Relaxed structures: Pm-3m CsCl(100) on Cmme Pb2OClF(010)

2 cells of CsCl(100) on 1 of Pb2OClF(010), with [01-1] along [100]; the film is strained by −0.9% and −1.1% in the plane and +0.3% along its normal. The learned potential PET-MAD placed the film on the substrate, for up to three pairs of terminations. DFT then relaxed up to 6 Å on each side of the interface, with the rest of the substrate held and the rest of the film rigid, and the same atoms of each slab alone.

The interface (16 Cl, 10 Cs, 6 F, 6 O and 12 Pb atoms), relaxed in r2SCAN+rVV10:
50
Lattice="5.7265 0 0 0 5.7346 0 0 0 51.84" pbc="T T F"
Cl 0.005 4.505 6.604
Pb 0 1.211 8.028
Pb 2.863 4.424 8.078
O 1.449 0.045 9.362
O 4.272 0.05 9.36
F 1.478 2.909 9.384
F 4.249 2.906 9.388
Pb 5.723 4.495 10.646
Pb 2.86 1.296 10.694
Cl 0 1.28 12.521
Cl 2.863 4.455 12.521
Pb 2.863 1.272 14.335
Pb 0 4.463 14.335
O 1.432 0 15.637
O 4.295 0 15.637
F 1.432 2.867 15.637
F 4.295 2.867 15.637
Pb 0 1.272 16.94
Pb 2.863 4.463 16.94
Cl 2.863 1.28 18.754
Cl 0 4.455 18.754
Pb 5.719 1.276 20.59
Pb 2.854 4.465 20.59
O 1.423 0 21.89
O 4.286 0.003 21.887
F 1.424 2.87 21.907
F 4.29 2.869 21.911
Pb 2.856 1.261 23.197
Pb 5.717 4.478 23.2
Cl 5.718 1.345 25.022
Cl 2.855 4.397 25.025
Cs 2.848 1.481 27.072
Cs 5.716 4.287 27.083
Cl 5.71 1.433 29.133
Cl 2.848 4.323 29.135
Cs 2.844 1.443 31.202
Cs 5.707 4.311 31.202
Cl 5.707 1.443 33.255
Cl 2.844 4.311 33.255
Cs 2.844 1.443 35.308
Cs 5.707 4.311 35.308
Cl 5.707 1.443 37.361
Cl 2.844 4.311 37.361
Cs 2.844 1.443 39.414
Cs 5.707 4.311 39.414
Cl 5.702 1.44 41.382
Cl 2.841 4.309 41.525
Cs 2.852 1.449 43.529
Cs 5.708 4.307 43.522
Cl 5.715 1.444 45.236

The strained slab of Pm-3m CsCl(100) alone (10 Cl and 10 Cs atoms), relaxed in r2SCAN+rVV10:
20
Lattice="5.7265 0 0 0 5.7346 0 0 0 33.6" pbc="T T F"
Cl 2.861 4.324 6.91
Cs 2.859 1.455 8.572
Cs 5.723 4.307 8.571
Cl 5.716 1.441 10.532
Cl 2.851 4.311 10.747
Cs 2.844 1.443 12.699
Cs 5.707 4.311 12.699
Cl 5.707 1.443 14.752
Cl 2.844 4.311 14.752
Cs 2.844 1.443 16.805
Cs 5.707 4.311 16.805
Cl 5.707 1.443 18.858
Cl 2.844 4.311 18.858
Cs 2.844 1.443 20.912
Cs 5.707 4.311 20.912
Cl 5.702 1.44 22.88
Cl 2.841 4.309 23.022
Cs 2.852 1.449 25.027
Cs 5.708 4.307 25.02
Cl 5.715 1.444 26.734

The interface (16 Cl, 10 Cs, 6 F, 6 O and 12 Pb atoms), relaxed in r2SCAN+rVV10:
50
Lattice="5.7265 0 0 0 5.7346 0 0 0 53.76" pbc="T T F"
Cl 0.005 4.505 6.565
Pb 0 1.211 7.989
Pb 2.863 4.424 8.039
O 1.449 0.045 9.323
O 4.272 0.05 9.321
F 1.478 2.909 9.345
F 4.249 2.906 9.349
Pb 5.723 4.495 10.607
Pb 2.86 1.296 10.655
Cl 0 1.28 12.482
Cl 2.863 4.455 12.482
Pb 2.863 1.272 14.296
Pb 0 4.463 14.296
O 1.432 0 15.598
O 4.295 0 15.598
F 1.432 2.867 15.598
F 4.295 2.867 15.598
Pb 0 1.272 16.901
Pb 2.863 4.463 16.901
Cl 2.863 1.28 18.715
Cl 0 4.455 18.715
Pb 2.868 4.434 20.519
Pb 0.005 1.246 20.575
F 1.496 2.828 21.831
F 4.24 2.828 21.829
O 1.458 5.682 21.853
O 4.278 5.682 21.853
Pb 2.867 1.309 23.12
Pb 0.005 4.539 23.198
Cl 0.011 1.247 24.566
Cs 2.963 1.959 27.244
Cl 2.964 4.838 28.829
Cl 0.1 1.989 28.896
Cs 0.102 4.855 30.78
Cs 2.967 1.988 31.08
Cl 0.105 1.987 33.002
Cl 2.968 4.855 33.002
Cs 2.968 1.987 35.054
Cs 0.105 4.855 35.054
Cl 0.105 1.987 37.108
Cl 2.968 4.855 37.108
Cs 2.968 1.987 39.16
Cs 0.105 4.855 39.16
Cl 0.105 1.987 41.214
Cl 2.968 4.855 41.214
Cs 0.105 4.853 43.158
Cs 2.967 1.984 43.424
Cl 0.104 1.973 45.374
Cl 2.966 4.851 45.367
Cs 0.1 4.838 47.063

The strained slab of Pm-3m CsCl(100) alone (10 Cl and 10 Cs atoms), relaxed in r2SCAN+rVV10:
20
Lattice="5.7265 0 0 0 5.7346 0 0 0 33.6" pbc="T T F"
Cs 2.979 1.975 6.917
Cl 0.117 1.979 8.547
Cl 2.98 4.844 8.542
Cs 0.117 4.849 10.477
Cs 2.98 1.983 10.767
Cl 0.118 1.985 12.695
Cl 2.981 4.852 12.695
Cs 2.981 1.985 14.748
Cs 0.118 4.852 14.748
Cl 0.118 1.985 16.801
Cl 2.981 4.852 16.801
Cs 2.981 1.985 18.854
Cs 0.118 4.852 18.854
Cl 0.118 1.985 20.907
Cl 2.981 4.852 20.907
Cs 0.117 4.85 22.851
Cs 2.98 1.982 23.117
Cl 0.117 1.97 25.067
Cl 2.979 4.848 25.06
Cs 0.113 4.835 26.756
